Relaxed crystal structures

Nb5Si4 (P41212), relaxed in r2SCAN:
{"group": "P4_12_12", "cell": {"a": 6.762, "c": 12.44}, "sites": [["Nb", "4a", 0.1694, 0.1694, 0], ["Nb", "8b", 0.0046, 0.339, 0.2195], ["Nb", "8b", 0.0039, 0.8492, 0.1238], ["Si", "8b", 0.0439, 0.3042, 0.8134], ["Si", "8b", 0.1374, 0.7908, 0.9234]]}

CaSi2 (R-3m), relaxed in r2SCAN:
{"group": "R-3m", "cell": {"a": 3.837, "c": 15.823}, "sites": [["Ca", "3a", 0, 0, 0], ["Si", "6c", 0, 0, 0.197]]}
